Relaxed point defects in Cd4TeS2Se (I-4)

Each is one defect in a periodic cell, named by the atoms that it adds and removes. Nearby atoms may have rearranged, and its site needn't be the most stable one. Unless it was free, the lattice is the bulk crystal's, which may come from another functional.

One Cd vacancy (Cd31S16Se8Te8), relaxed in r2SCAN+rVV10:
63
Lattice="-12.1718 0 0 0 -12.1718 0 18.2578 18.2578 12.1044" pbc="T T T"
S -9.258 -9.229 0.027
S -2.931 -2.978 0.015
Te -6.088 -6.066 0.088
S -9.159 -3.038 0.053
Te 0.149 0.594 0.592
Cd -1.674 -7.853 1.525
Cd -7.853 -7.807 1.476
Cd -4.274 -4.505 1.56
Cd 1.547 -4.486 1.567
Cd -7.796 -1.53 1.649
Cd -1.643 -1.4 1.555
Cd -4.521 1.577 1.552
Se 0.012 2.402 2.462
S 3.067 -6.047 2.938
S -2.942 -6.165 3
Se -6.039 -3.07 2.965
Se -0.033 -2.971 3.03
S -3.208 -0.039 3.032
S 2.982 0.036 2.961
Se -6.132 3.058 3.042
Cd 4.683 -4.7 4.421
Cd -1.485 1.244 4.366
Cd 4.591 1.266 4.383
Cd -4.607 4.706 4.443
Cd -1.452 -4.684 4.455
Cd -4.723 -1.407 4.545
Cd 1.559 -1.34 4.46
Cd 1.803 5.062 4.765
S -0.013 -0.03 6.014
Te -2.949 3.036 5.972
Te 3.02 2.976 6.038
S 6.077 6.047 6.014
S 6.046 0.03 6.097
S 0.002 6.139 6.097
Te 3.066 9.082 6.054
Te 9.095 9.097 6.066
Cd 1.262 1.455 7.618
Cd 7.495 1.494 7.57
Cd 4.699 4.607 7.591
Cd 10.793 4.64 7.643
Cd 7.345 7.558 7.608
Cd 10.782 10.719 7.597
Cd 1.428 7.561 7.726
Cd 4.696 10.702 7.653
S 6.103 3.077 9.101
S 12.155 3.065 9.114
Se 9.101 6.154 9.066
S 6.062 9.132 9.123
S 12.147 9.142 9.07
Se 3.014 12.221 9.057
Se 9.143 12.219 9.068
Se 3.144 6.085 9.156
Cd 7.925 4.261 10.358
Cd 7.771 10.467 10.535
Cd 13.688 10.577 10.505
Cd 13.794 4.404 10.558
Cd 10.554 7.858 10.616
Cd 4.525 13.81 10.559
Cd 10.601 13.835 10.602
Cd 4.542 7.777 10.694
Te 12.126 6.046 12.056
S 15.07 9.132 12.062
Te 18.242 12.088 12.102
